Relaxed structures from a DFT study of a stack of Al2O3/SiO2 on Si(001)

They can include metastable forms and reference structures, such as a clean host or a free molecule. Learned potentials proposed many of the starting structures, and made any amorphous part.

A periodic cell (Al42H4O119Si118), relaxed in r2SCAN:
283
Lattice="10.8885 0 0 0 10.8885 0 -0.3053 0.1939 35.7492" pbc="T T T"
Si 7.097 7.086 0.083
Si 1.061 6.572 0.273
Si 6.617 1.139 0.427
Si 9.253 9.381 0.399
Si 3.61 3.559 0.526
Si 9.839 4.277 0.521
Si 2.003 1.797 0.617
Si 4.318 9.943 0.554
Si 5.484 8.156 1.526
Si 2.696 5.44 1.598
Si 8.175 5.526 1.595
Si 0.009 8.213 1.633
Si 5.45 2.727 1.725
Si 0.154 2.728 1.76
Si 8.151 10.894 1.779
Si 2.876 0.145 2.012
Si 4.112 6.813 2.924
Si 9.59 1.379 3.042
Si 6.837 4.152 2.987
Si 9.539 6.855 3.037
Si 1.417 4.148 3.134
Si 6.791 9.493 3.067
Si 1.382 9.553 3.052
Si 4.24 1.461 3.307
Si 8.215 2.775 4.362
Si 0.002 5.488 4.43
Si 5.466 5.491 4.363
Si 2.773 8.169 4.36
Si 8.193 8.193 4.425
Si 0.029 10.911 4.428
Si 2.789 2.825 4.522
Si 5.534 10.866 4.521
Si 1.396 1.399 5.786
Si 6.909 1.394 5.784
Si 9.548 4.109 5.788
Si 4.153 4.172 5.831
Si 1.406 6.836 5.759
Si 6.825 6.831 5.765
Si 4.107 9.522 5.799
Si 9.557 9.56 5.789
Si 5.519 2.752 7.123
Si 8.187 5.48 7.135
Si 0.049 8.197 7.121
Si 2.752 10.915 7.135
Si 8.233 0.041 7.17
Si 0.04 2.754 7.156
Si 2.758 5.505 7.165
Si 5.481 8.178 7.161
Si 4.14 1.393 8.473
Si 9.591 1.383 8.53
Si 1.406 4.127 8.527
Si 6.835 4.125 8.5
Si 4.107 6.848 8.538
Si 9.576 6.838 8.49
Si 1.404 9.546 8.494
Si 6.855 9.555 8.515
Si 8.218 2.782 9.828
Si 2.811 2.764 9.855
Si 0.044 5.507 9.887
Si 5.453 5.463 9.872
Si 2.746 8.208 9.892
Si 8.238 8.196 9.878
Si 0.06 10.878 9.867
Si 5.453 10.897 9.854
Si 6.827 1.421 11.123
Si 1.468 1.346 11.156
Si 9.56 4.131 11.213
Si 6.83 6.826 11.194
Si 4.106 4.144 11.295
Si 1.399 6.872 11.295
Si 4.102 9.539 11.268
Si 9.634 9.512 11.279
Si 8.215 0.087 12.426
Si 0.127 2.74 12.429
Si 5.523 2.745 12.558
Si 8.155 5.48 12.574
Si 5.476 8.146 12.592
Si 2.74 10.903 12.63
Si 2.727 5.52 12.694
Si 0.087 8.176 12.78
Si 9.614 1.435 13.722
Si 6.871 9.63 13.757
Si 4.13 1.414 13.891
Si 1.291 4.083 13.949
Si 6.867 4.072 13.978
Si 9.501 6.725 14.041
Si 4.165 6.828 14.107
Si 1.466 9.621 14.194
Si 8.664 3.054 15.107
Si 8.383 8.51 15.107
Si 5.417 10.815 15.133
Si 2.92 2.946 15.184
Si 10.339 4.852 15.241
Si 10.569 10.825 15.247
Si 5.249 5.099 15.348
Si 3.208 8.54 15.45
O 9.603 9.528 15.423
O 4.022 4.063 15.626
O 4.398 9.63 15.62
H 6.062 0.526 16.329
O 8.284 2.214 16.488
O 2.323 2.347 16.584
H 10.735 5.159 16.644
O 7.689 8.342 16.589
O 10.449 0.669 16.715
O 5.806 5.367 16.852
O 2.944 8.157 17.042
Si 9.192 1.336 17.523
Si 8.08 7.827 18.046
O 7.89 6.242 18.069
Si 2.566 2.371 18.172
O 3.85 10.401 18.239
Si 6.511 5.415 18.291
O 8.33 0.276 18.37
Si 3.266 8.901 18.442
O 9.816 2.442 18.528
O 4.14 2.008 18.551
O 9.577 8.075 18.614
O 2.286 3.83 18.844
O 1.617 1.28 18.887
O 6.942 4.009 18.966
O 7.079 8.648 19.15
O 1.842 9.041 19.23
Si 4.332 0.6 19.32
O 5.677 6.147 19.421
O 4.204 8.266 19.547
Al 7.604 10.356 19.706
O 5.84 0.239 19.901
Si 9.939 2.719 20.089
Al 5.739 7.724 20.066
Si 9.681 8.016 20.244
O 0.087 3.922 20.301
Si 1.705 4.039 20.348
Al 1.531 1.021 20.586
Si 7.058 3.798 20.567
O 9.178 9.54 20.628
O 3.484 0.691 20.752
O 10.54 1.333 20.838
O 8.521 3.078 20.765
Si 1.555 8.777 20.77
O 2.15 5.43 20.942
O 8.916 6.792 20.875
O 0.264 7.869 20.855
O 5.885 2.816 21.038
O 2.144 2.673 21.24
O 7.802 0.457 21.317
Al 6.247 1.186 21.428
O 1.363 10.269 21.492
O 7.151 5.044 21.628
Al 9.494 10.963 21.66
O 6.059 7.979 21.752
O 2.527 8.16 21.932
Al 8.801 5.624 22.146
Al 3.549 1.927 22.231
Al 2.851 6.392 22.168
O 4.473 5.832 22.498
O 5.146 1.157 22.794
O 9.859 4.518 22.885
Al 6.259 5.96 23.039
Al 2.346 9.923 23.054
Al 5.569 8.633 23.249
O 10.018 10.847 23.265
O 2.585 0.824 23.371
O 3.354 3.163 23.545
O 8.065 6.438 23.544
O 4.044 9.543 23.531
O 2.327 5.83 23.775
Al 4.007 4.769 23.922
O 5.878 4.542 24.056
O 6.403 9.997 24.09
O 0.499 2.468 24.243
Al 4.934 11.003 24.175
O 5.801 7.274 24.294
Al 10.109 3.742 24.374
Al 10.191 1.154 24.482
Al 2.202 2.19 24.518
O -0.15 7.529 24.452
O 1.665 9.423 24.614
Al 1.033 6.282 24.837
Al 9.007 7.203 24.789
O 8.956 2.352 24.888
O 8.836 8.943 25.03
Al -0.141 9.27 25.218
O -0.063 4.967 25.42
Al 7.327 9.621 25.547
O -0.107 0.161 25.735
O 4.097 4.72 25.702
Al 3.138 9.391 25.676
Al 5.935 4.254 25.79
O 4.162 10.949 25.756
O 3.753 7.767 25.916
O 5.781 2.314 25.967
Al 5.397 7.198 26.018
Al 7.636 2.129 26.206
O 2.667 2.181 26.224
O 7.701 0.236 26.315
O 7.617 3.931 26.361
O 1.483 6.562 26.527
O 8.859 6.748 26.517
O 6.237 8.669 26.631
O 6.288 5.85 26.721
Al 4.33 1.716 26.829
O -0.147 9.065 27.036
Al 0.278 5.351 27.206
Al 3.331 4.697 27.251
Al 7.984 5.385 27.317
O 2.495 9.213 27.333
Al 2.625 7.448 27.544
Al 0.18 10.982 27.471
O 1.65 4.227 27.566
O -0.06 2.071 27.7
Al 9.606 7.93 27.732
O 9.654 4.518 27.82
Al 1.661 2.416 27.88
O 8.103 1.913 27.957
O 4.193 3.321 27.995
O 3.902 6.208 27.962
O 1.771 0.58 28.076
Al 8.125 10.97 28.063
O 8.188 8.899 28.244
O 4.371 0.71 28.413
Al 9.466 2.864 28.429
Al 6.407 8.754 28.437
O 10.575 6.622 28.497
Al 3.042 10.36 28.5
O 9.781 10.848 28.711
O 4.646 9.03 28.891
O 6.679 10.716 29.008
O 8.085 5.754 29.331
O 6.034 7.123 29.423
O 2.315 7.242 29.415
Si 5.48 0.703 29.717
O 2.269 2.724 29.687
Al 9.903 5.297 29.668
Al 4.132 6.723 29.689
Al 4.047 3.267 29.769
O 9.358 3.549 30.052
O 5.372 2.211 30.229
O 0.806 4.835 30.24
O 2.841 9.884 30.207
O 4.103 5.015 30.438
Si 9.952 10.749 30.359
Si 7.111 6.464 30.461
Si 4.324 9.239 30.523
O 0.566 0.18 30.688
Al 1.224 6.707 30.735
O 9.688 9.206 30.701
O 8.928 0.915 30.935
Si 1.383 3.437 30.942
O 10.252 6.628 31.006
O 5.153 10.559 30.952
O 4.342 7.813 31.182
O 7.848 7.644 31.281
Al 9.432 2.5 31.476
Al 1.705 10.131 31.511
Si 9.399 7.905 31.579
O 0.264 2.672 31.747
O 6.588 5.579 31.722
O 2.699 3.612 31.943
O 1.188 8.447 31.938
Si 3.374 5.089 31.995
O 2.231 6.158 32.033
O 8.298 2.885 32.664
O 2.606 10.948 32.716
O 4.461 5.33 33.129
O 9.818 8.062 33.136
Si 6.051 5.549 33.291
Si 0.506 8.376 33.452
O 0.636 9.896 33.985
Si 7.736 3.116 34.108
O 6.609 4.273 34.066
Si 2.009 10.78 34.183
O 6.338 6.794 34.307
O 1.14 7.364 34.531
O 7.028 1.837 34.804
H 3.643 3.96 34.85
O 1.573 1.282 34.875
O 8.958 3.609 35.036
H 9.461 10.325 34.988
O 3.005 9.833 35.053
O 7.886 8.456 35.56
O 5.163 0.259 35.71
O 10.555 5.6 35.661

A periodic cell (Al42H4O119Si118), relaxed in HSE06:
283
Lattice="10.8885 0 0 0 10.8885 0 -0.3053 0.1939 35.7492" pbc="T T T"
Si 7.091 7.077 0.102
Si 1.057 6.567 0.292
Si 6.616 1.138 0.444
Si 9.248 9.366 0.418
Si 9.837 4.275 0.538
Si 2.002 1.79 0.637
Si 3.605 3.555 0.553
Si 4.323 9.943 0.568
Si 5.483 8.153 1.541
Si 2.688 5.435 1.619
Si 8.172 5.522 1.613
Si 5.445 2.72 1.744
Si 0.003 8.203 1.654
Si 0.152 2.724 1.772
Si 8.15 10.888 1.791
Si 2.876 0.139 2.027
Si 4.109 6.811 2.935
Si 6.833 4.147 3
Si 9.589 1.374 3.052
Si 1.412 4.143 3.148
Si 9.534 6.849 3.055
Si 1.379 9.548 3.064
Si 6.788 9.49 3.079
Si 4.236 1.456 3.322
Si 8.213 2.77 4.37
Si -0.003 5.482 4.441
Si 5.463 5.488 4.371
Si 2.77 8.166 4.368
Si 8.189 8.191 4.436
Si 0.028 10.907 4.435
Si 2.785 2.821 4.531
Si 5.531 10.86 4.531
Si 1.393 1.396 5.792
Si 6.907 1.39 5.789
Si 9.543 4.103 5.795
Si 4.149 4.17 5.836
Si 1.403 6.832 5.763
Si 6.821 6.828 5.771
Si 4.103 9.518 5.805
Si 9.555 9.557 5.795
Si 5.516 2.749 7.123
Si 8.183 5.477 7.137
Si 0.047 8.193 7.122
Si 2.749 10.913 7.137
Si 8.23 0.039 7.171
Si 0.037 2.751 7.159
Si 2.754 5.503 7.167
Si 5.478 8.176 7.164
Si 4.137 1.392 8.471
Si 9.587 1.381 8.529
Si 1.403 4.125 8.525
Si 6.832 4.122 8.499
Si 4.103 6.847 8.536
Si 9.572 6.836 8.489
Si 1.401 9.543 8.492
Si 6.852 9.554 8.514
Si 2.81 2.765 9.85
Si 8.216 2.78 9.824
Si 5.451 10.897 9.849
Si 0.042 5.506 9.883
Si 5.449 5.46 9.865
Si 2.744 8.207 9.887
Si 8.234 8.195 9.873
Si 0.055 10.876 9.86
Si 1.465 1.345 11.142
Si 6.822 1.42 11.118
Si 9.558 4.13 11.205
Si 6.824 6.825 11.182
Si 4.103 4.145 11.289
Si 1.397 6.871 11.287
Si 4.101 9.539 11.259
Si 9.63 9.511 11.27
Si 8.21 0.083 12.415
Si 0.127 2.74 12.415
Si 5.521 2.749 12.55
Si 8.151 5.479 12.558
Si 5.472 8.143 12.581
Si 2.737 10.907 12.612
Si 2.727 5.522 12.686
Si 0.086 8.177 12.764
Si 9.611 1.436 13.702
Si 6.867 9.623 13.746
Si 4.124 1.417 13.875
Si 1.291 4.082 13.932
Si 6.866 4.078 13.966
Si 9.5 6.726 14.014
Si 4.162 6.832 14.099
Si 1.462 9.626 14.168
Si 8.668 3.059 15.083
Si 8.389 8.506 15.089
Si 5.41 10.814 15.108
Si 2.921 2.953 15.173
Si 10.336 4.854 15.208
Si 10.567 10.825 15.222
Si 5.251 5.106 15.342
Si 3.197 8.55 15.43
O 9.617 9.518 15.372
O 4.024 4.071 15.594
O 4.388 9.636 15.598
H 6.057 0.531 16.297
O 8.295 2.224 16.467
O 2.334 2.37 16.581
H 10.726 5.166 16.611
O 7.722 8.344 16.58
O 10.435 0.656 16.692
O 5.798 5.362 16.851
O 2.916 8.181 17.019
Si 9.188 1.336 17.502
Si 8.086 7.828 18.041
O 7.882 6.247 18.054
Si 2.581 2.382 18.167
O 3.835 10.407 18.237
O 8.32 0.283 18.347
Si 6.506 5.421 18.288
Si 3.254 8.906 18.423
O 4.15 2.008 18.538
O 9.818 2.432 18.512
O 9.577 8.062 18.624
O 1.631 1.294 18.881
O 2.311 3.834 18.852
O 6.941 4.022 18.971
O 7.084 8.654 19.135
O 1.842 9.036 19.231
Si 4.329 0.603 19.31
O 5.685 6.157 19.421
O 4.205 8.257 19.503
Al 7.605 10.363 19.686
O 5.835 0.239 19.887
Si 9.949 2.716 20.069
Al 5.734 7.739 20.05
O 0.101 3.913 20.282
Si 1.715 4.033 20.349
Si 9.676 8.024 20.252
Al 1.539 1.024 20.576
Si 7.072 3.801 20.567
O 9.172 9.55 20.618
O 3.489 0.704 20.743
O 8.54 3.093 20.749
O 10.545 1.33 20.817
Si 1.561 8.777 20.77
O 8.923 6.802 20.897
O 0.26 7.889 20.861
O 5.906 2.815 21.038
O 2.156 5.416 20.956
O 2.144 2.668 21.243
O 7.798 0.466 21.288
Al 6.239 1.181 21.412
O 1.385 10.271 21.491
O 7.157 5.041 21.639
Al 9.485 10.978 21.644
O 6.037 8.022 21.729
O 2.529 8.151 21.925
Al 3.546 1.922 22.233
Al 8.803 5.625 22.157
Al 2.855 6.385 22.175
O 4.477 5.827 22.514
O 5.144 1.151 22.784
O 9.858 4.524 22.899
Al 6.262 5.941 23.059
Al 2.346 9.924 23.058
Al 5.567 8.632 23.244
O 9.994 10.882 23.25
O 2.593 0.821 23.376
O 3.352 3.159 23.546
O 4.039 9.536 23.536
O 8.064 6.434 23.554
O 2.328 5.83 23.782
Al 4.006 4.763 23.932
O 5.873 4.534 24.073
O 6.393 9.995 24.095
Al 4.923 10.999 24.166
O 0.5 2.465 24.252
O 5.803 7.274 24.287
Al 10.116 3.743 24.381
Al 10.182 1.158 24.486
Al 2.202 2.187 24.519
O -0.149 7.529 24.471
O 1.665 9.422 24.615
Al 1.037 6.282 24.846
Al 9.008 7.205 24.796
O 8.961 2.364 24.907
O 8.837 8.944 25.03
Al -0.138 9.264 25.233
O -0.06 4.972 25.425
Al 7.328 9.627 25.547
O -0.113 0.156 25.731
O 4.095 4.714 25.71
Al 3.141 9.392 25.676
O 4.159 10.952 25.748
Al 5.928 4.25 25.808
O 3.763 7.771 25.924
O 5.781 2.316 25.985
Al 5.405 7.202 26.013
Al 7.636 2.132 26.221
O 2.666 2.18 26.223
O 7.704 0.239 26.319
O 7.606 3.929 26.388
O 1.494 6.555 26.532
O 8.851 6.75 26.52
O 6.244 8.67 26.629
O 6.288 5.853 26.72
Al 4.324 1.716 26.83
O -0.15 9.068 27.041
Al 0.278 5.353 27.209
Al 3.324 4.696 27.255
Al 7.982 5.388 27.324
O 2.497 9.212 27.331
Al 2.636 7.447 27.544
Al 0.175 10.992 27.47
O 1.645 4.224 27.562
O -0.058 2.069 27.707
Al 9.6 7.933 27.728
O 9.653 4.519 27.824
Al 1.662 2.416 27.878
O 8.114 1.907 27.963
O 4.178 3.316 27.999
O 3.903 6.203 27.966
O 1.768 0.58 28.071
Al 8.129 10.965 28.067
O 8.187 8.909 28.24
O 4.364 0.704 28.409
Al 9.469 2.865 28.436
Al 6.407 8.762 28.434
O 10.57 6.623 28.487
Al 3.034 10.358 28.502
O 9.786 10.845 28.717
O 4.644 9.029 28.887
O 6.672 10.717 29
O 8.085 5.757 29.336
O 6.045 7.138 29.428
O 2.321 7.241 29.416
Si 5.471 0.697 29.709
O 2.259 2.729 29.682
Al 9.904 5.303 29.663
Al 4.136 6.725 29.689
Al 4.036 3.264 29.772
O 9.366 3.556 30.056
O 5.358 2.202 30.222
O 0.809 4.843 30.238
O 2.841 9.883 30.211
O 4.111 5.015 30.436
Si 9.961 10.755 30.364
Si 7.118 6.475 30.466
Si 4.324 9.237 30.515
O 0.573 0.176 30.701
Al 1.234 6.699 30.733
O 9.689 9.219 30.719
O 8.943 0.928 30.929
Si 1.386 3.446 30.936
O 5.153 10.553 30.943
O 10.269 6.641 30.995
O 4.344 7.814 31.174
O 7.87 7.641 31.284
Al 9.443 2.507 31.48
Al 1.709 10.126 31.524
Si 9.417 7.909 31.583
O 0.271 2.688 31.747
O 6.585 5.602 31.728
O 2.711 3.611 31.923
Si 3.386 5.087 31.988
O 2.242 6.152 32.029
O 1.196 8.445 31.956
O 8.321 2.862 32.685
O 2.602 10.943 32.733
O 4.465 5.316 33.13
O 9.832 8.053 33.139
Si 6.052 5.55 33.295
Si 0.514 8.371 33.467
O 6.622 4.27 34.047
O 0.641 9.887 34.006
Si 7.742 3.112 34.118
Si 2.01 10.776 34.201
O 6.326 6.78 34.332
O 1.135 7.359 34.552
O 7.025 1.847 34.826
O 1.575 1.274 34.897
H 3.641 3.972 34.88
H 9.464 10.3 35.005
O 8.952 3.613 35.054
O 3.013 9.836 35.068
O 7.882 8.442 35.583
O 5.169 0.256 35.73
O 10.552 5.596 35.685
